Relaxed surfaces of MgPtTeO6 (P42nm)

Miller indices refer to the conventional cell with roughly a = 4.6 Å, c = 9.2 Å. A slab's termination, or an adsorbate's site, needn't be the most stable one. Unless it was free, the lattice is the bulk crystal's, which may come from another functional.

A (110) slab (8 Mg, 48 O, 8 Pt and 8 Te atoms), relaxed in r2SCAN:
72
Lattice="6.5105 0 0 0 9.2371 0 0 0 26.703" pbc="T T F"
O 0 2.951 7.146
O 0 0.017 7.169
O 0 6.281 7.209
Te 0 1.573 8.346
Mg 0 4.6 8.299
O 1.988 1.543 8.38
O 4.522 1.543 8.38
O 2.026 4.648 8.423
O 4.484 4.648 8.423
Pt 0 7.708 8.425
Pt 3.255 3.098 8.516
Te 3.255 6.204 8.537
O 1.981 7.73 8.469
O 4.529 7.73 8.469
Mg 3.255 0.059 8.56
O 0 0.107 9.649
O 0 3.033 9.704
O 0 6.13 9.76
O 3.255 6.132 10.433
O 3.255 0.013 10.536
O 3.255 2.996 10.469
Mg 0 9.234 11.645
O 1.317 1.515 11.729
O 5.193 1.515 11.729
Pt 0 3.052 11.687
O 1.234 4.634 11.705
O 5.277 4.634 11.705
Te 0 6.149 11.68
O 1.252 7.631 11.722
O 5.258 7.631 11.722
Te 3.255 1.511 11.772
Mg 3.255 4.605 11.765
Pt 3.255 7.662 11.764
O 3.255 0.001 12.995
O 3.255 3 12.97
O 3.255 6.124 13.061
O 0 6.124 13.642
O 0 0.001 13.708
O 0 3 13.733
Te 0 1.511 14.931
Mg 0 4.605 14.938
Pt 0 7.662 14.939
O 1.938 1.515 14.974
O 4.572 1.515 14.974
Pt 3.255 3.052 15.016
O 2.021 4.634 14.998
O 4.489 4.634 14.998
Te 3.255 6.149 15.023
O 2.003 7.631 14.981
O 4.508 7.631 14.981
Mg 3.255 9.234 15.058
O 0 0.013 16.167
O 0 2.996 16.234
O 0 6.132 16.27
O 3.255 6.13 16.943
O 3.255 3.033 16.999
O 3.255 0.107 17.054
Mg 0 0.059 18.143
Pt 0 3.098 18.187
Te 0 6.204 18.166
O 1.274 7.73 18.234
O 5.236 7.73 18.234
O 1.267 1.543 18.323
O 5.244 1.543 18.323
O 1.229 4.648 18.28
O 5.281 4.648 18.28
Pt 3.255 7.708 18.278
Te 3.255 1.573 18.357
Mg 3.255 4.6 18.404
O 3.255 0.017 19.534
O 3.255 6.281 19.494
O 3.255 2.951 19.556

A (100) slab (6 Mg, 36 O, 6 Pt and 6 Te atoms), relaxed in r2SCAN:
54
Lattice="4.6036 0 0 0 9.2371 0 0 0 27.6797" pbc="T T F"
O 0.441 1.648 6.894
O 0.693 7.469 7.017
O 0.862 4.617 7.143
Mg 0.047 9.207 7.94
Pt 0.032 3.028 8.062
Te 0.157 6.122 8.14
O 3.595 1.483 8.915
O 3.668 7.629 8.883
O 3.774 4.69 8.966
O 1.418 0.033 9.475
O 1.454 6.145 9.504
O 1.34 3.076 9.58
Te 2.313 1.549 10.352
Mg 2.377 4.636 10.424
Pt 2.351 7.705 10.372
O 3.195 0.056 11.232
O 3.238 3.016 11.22
O 3.292 6.188 11.308
O 0.974 1.532 11.769
O 0.922 4.68 11.838
O 0.941 7.66 11.835
Mg 0.029 0.015 12.683
Pt 0.034 3.078 12.672
Te 0.044 6.192 12.704
O 3.752 4.669 13.533
O 3.698 1.542 13.58
O 3.738 7.665 13.579
O 1.45 0.05 14.146
O 1.436 3.046 14.1
O 1.396 6.161 14.099
Te 2.346 1.574 14.976
Mg 2.331 4.634 14.997
Pt 2.336 7.696 15.008
O 3.224 0.061 15.842
O 3.243 3.042 15.845
O 3.276 6.151 15.91
O 0.991 1.569 16.372
O 0.893 4.674 16.447
O 0.936 7.634 16.46
Mg 0.075 0.018 17.256
Pt 0.05 3.086 17.307
Te 0.011 6.167 17.327
O 3.641 7.695 18.099
O 3.756 1.527 18.176
O 3.72 4.652 18.205
O 1.472 0.072 18.714
O 1.366 3.011 18.797
O 1.293 6.101 18.764
Te 2.459 1.504 19.54
Pt 2.334 7.647 19.618
Mg 2.349 4.588 19.739
O 3.163 9.236 20.536
O 2.995 2.851 20.662
O 2.743 6.266 20.785

A (210) slab (10 Mg, 60 O, 10 Pt and 10 Te atoms), relaxed in r2SCAN with the first 36 atoms held:
90
Lattice="9.2371 0 0 0 10.294 0 0 0 25.2399" pbc="T T F"
Te 1.552 1.029 10.662
Mg 4.625 1.029 10.662
Pt 7.685 1.029 10.662
O 1.53 2.876 11.278
O 7.647 2.931 11.296
O 4.657 2.952 11.303
O 3.029 7.601 11.534
O 6.149 7.62 11.479
O 0.038 7.594 11.555
Mg 0.006 4.118 11.691
Pt 3.066 4.118 11.691
Te 6.171 4.118 11.691
O 0.038 0.641 11.827
O 3.029 0.634 11.849
O 6.149 0.616 11.903
O 4.657 5.283 12.08
O 7.647 5.304 12.087
O 1.53 5.359 12.105
Te 1.552 7.206 12.721
Mg 4.625 7.206 12.721
Pt 7.685 7.206 12.721
O 1.53 9.053 13.336
O 4.657 9.129 13.362
O 7.647 9.107 13.355
O 6.149 3.502 13.538
O 0.038 3.477 13.614
O 3.029 3.484 13.593
Mg 0.006 0 13.75
Pt 3.066 0 13.75
Te 6.171 0 13.75
O 0.038 6.817 13.886
O 3.029 6.81 13.908
O 6.149 6.792 13.962
O 4.657 1.165 14.139
O 7.647 1.187 14.146
O 1.53 1.241 14.164
O 1.655 1.107 6.757
O 7.491 1.03 6.898
O 4.651 0.921 7.083
O 2.932 5.524 7.344
O -0.001 5.583 7.404
Mg 9.214 2.001 7.494
O 6.274 5.665 7.479
Pt 3.034 2.044 7.572
Te 6.143 2.007 7.664
O 1.464 3.269 7.941
O 7.625 3.308 7.903
O 4.691 3.234 7.958
Te 1.562 5.159 8.499
Mg 4.583 5.164 8.452
Pt 7.695 5.175 8.597
O 1.559 7.079 9.129
O 4.635 7.074 9.158
O 7.768 7.02 9.296
O 0.031 1.392 9.459
O 6.146 1.407 9.452
O 3.064 1.516 9.479
Pt 3.131 8.237 9.589
O 0.076 4.734 9.738
Mg 0.084 8.239 9.677
Te 6.212 8.163 9.666
O 3.022 4.756 9.789
O 6.131 4.76 9.87
O 4.705 9.411 9.937
O 7.688 9.446 9.926
O 1.576 9.537 9.911
Pt 7.694 3.058 14.775
Mg 4.588 3.01 14.902
Te 1.573 3.095 14.873
O 7.697 4.912 15.42
O 1.551 4.975 15.539
O 4.71 4.938 15.616
O 3.123 9.678 15.629
O 6.244 9.75 15.6
Te 6.227 6.146 15.731
O 0.102 9.602 15.654
Mg 0.024 6.197 15.804
O 0.012 2.671 15.971
O 2.931 2.666 16.028
O 6.278 2.681 15.957
Pt 3.159 6.135 15.956
O 4.777 7.259 16.428
O 1.551 7.347 16.498
O 7.563 7.088 16.56
Te 1.709 9.202 16.905
Mg 4.801 9.255 16.939
Pt 7.912 9.762 16.881
O 6.544 9.546 18.042
O 3.106 9.183 18.083
O 0.24 9.586 18.1

A (210) slab (10 Mg, 60 O, 10 Pt and 10 Te atoms), relaxed in r2SCAN with the first 36 atoms held:
90
Lattice="9.2371 0 0 0 10.294 0 0 0 25.2399" pbc="T T F"
Te 1.552 1.029 10.662
Mg 4.625 1.029 10.662
Pt 7.685 1.029 10.662
O 1.53 2.876 11.278
O 7.647 2.931 11.296
O 4.657 2.952 11.303
O 3.029 7.601 11.534
O 6.149 7.62 11.479
O 0.038 7.594 11.555
Mg 0.006 4.118 11.691
Pt 3.066 4.118 11.691
Te 6.171 4.118 11.691
O 0.038 0.641 11.827
O 3.029 0.634 11.849
O 6.149 0.616 11.903
O 4.657 5.283 12.08
O 7.647 5.304 12.087
O 1.53 5.359 12.105
Te 1.552 7.206 12.721
Mg 4.625 7.206 12.721
Pt 7.685 7.206 12.721
O 1.53 9.053 13.336
O 4.657 9.129 13.362
O 7.647 9.107 13.355
O 6.149 3.502 13.538
O 0.038 3.477 13.614
O 3.029 3.484 13.593
Mg 0.006 0 13.75
Pt 3.066 0 13.75
Te 6.171 0 13.75
O 0.038 6.817 13.886
O 3.029 6.81 13.908
O 6.149 6.792 13.962
O 4.657 1.165 14.139
O 7.647 1.187 14.146
O 1.53 1.241 14.164
O 1.654 1.129 6.731
O 7.489 1.03 6.901
O 4.646 0.925 7.073
O 2.935 5.507 7.338
O -0.001 5.556 7.388
O 6.268 5.587 7.435
Mg 9.216 1.999 7.491
Pt 3.029 2.045 7.574
Te 6.137 2.007 7.665
O 7.635 3.292 7.928
O 4.683 3.224 7.986
O 1.46 3.264 7.973
Te 1.563 5.163 8.497
Mg 4.585 5.163 8.451
Pt 7.69 5.163 8.58
O 1.568 7.093 9.093
O 4.678 7.11 9.086
O 7.727 7.072 9.205
O 0.03 1.388 9.458
O 6.146 1.403 9.452
O 3.065 1.512 9.481
Pt 3.143 8.252 9.548
O 0.07 4.786 9.75
Mg 0.088 8.227 9.672
Te 6.21 8.179 9.69
O 3.023 4.775 9.794
O 6.13 4.774 9.871
O 4.716 9.423 9.921
O 7.685 9.446 9.918
O 1.577 9.534 9.906
Pt 7.693 3.057 14.777
Mg 4.588 3.01 14.906
Te 1.571 3.091 14.873
O 7.693 4.912 15.421
O 1.548 4.975 15.535
O 4.703 4.944 15.601
O 3.12 9.678 15.629
O 6.24 9.743 15.595
Te 6.221 6.146 15.734
O 0.098 9.605 15.655
Mg 0.019 6.194 15.808
O 0.011 2.671 15.972
O 2.93 2.667 16.028
O 6.279 2.676 15.959
Pt 3.152 6.139 15.953
O 4.771 7.261 16.427
O 1.548 7.345 16.495
O 7.558 7.086 16.564
Te 1.701 9.203 16.905
Mg 4.793 9.261 16.939
Pt 7.903 9.747 16.885
O 6.526 9.557 18.044
O 3.098 9.185 18.082
O 0.229 9.564 18.104

A (111) slab (8 Mg, 48 O, 8 Pt and 8 Te atoms), relaxed in r2SCAN with the first 27 atoms held:
72
Lattice="6.5105 0 0 3.2552 9.7939 0 0 0 26.8629" pbc="T T F"
O 3.255 1.108 11.203
Mg 3.255 7.636 11.378
O 6.51 4.282 11.584
O 4.564 9.073 11.885
Te 6.51 9.094 11.892
O 8.457 9.073 11.885
O 3.255 4.07 12.186
Pt 6.51 0.728 12.395
O 6.51 7.258 12.547
O 1.228 2.228 12.924
Mg 3.255 2.198 12.913
O 5.282 2.228 12.924
O 3.255 6.992 13.3
Te 6.51 3.656 13.427
O 3.255 0.277 13.563
O 5.259 5.048 13.918
O 7.761 5.048 13.918
Pt 3.255 5.084 13.93
O 6.51 0.026 14.273
Mg 6.51 6.554 14.448
O 3.255 3.2 14.654
Te 3.255 8.012 14.962
O 5.202 7.991 14.955
O 7.819 7.991 14.955
O 6.51 2.988 15.256
Pt 6.51 9.44 15.465
O 3.255 6.176 15.617
O 3.255 9.148 7.119
Te 6.51 5.857 7.458
O 5.274 7.275 7.68
O 7.747 7.275 7.68
Pt 3.255 7.274 7.868
O 6.51 2.217 8.06
Mg 6.51 8.777 8.409
O 3.255 5.377 8.464
O 1.98 0.441 8.662
O 4.53 0.441 8.662
Te 6.51 0.491 8.691
O 6.51 5.125 9.159
Pt 3.255 1.864 9.327
O 3.255 8.479 9.504
Mg 6.51 3.198 9.847
O 2.017 3.349 9.834
O 4.494 3.349 9.834
O 6.51 8.065 10.234
Te 3.255 4.753 10.344
O 6.51 1.324 10.486
O 4.511 6.154 10.834
O 8.51 6.154 10.834
Pt 6.51 6.163 10.903
O 2.016 1.14 15.945
O 4.494 1.14 15.945
Mg 6.51 1.149 16.027
O 6.51 5.936 16.396
Te 3.255 2.556 16.56
O 3.255 8.955 16.667
O 2.001 4.021 17.004
O 4.51 4.021 17.004
Pt 6.51 4.02 17.028
O 6.51 8.745 17.307
Mg 3.255 5.537 17.492
O 6.51 2.274 17.704
Te 6.51 6.922 18.112
O 4.539 6.961 18.084
O 8.482 6.961 18.084
O 3.255 1.929 18.292
Pt 3.255 8.479 18.594
O 6.51 5.073 18.724
Mg 3.255 0.083 18.964
O 4.588 9.436 19.355
O 8.433 9.436 19.355
O 6.51 7.875 19.706
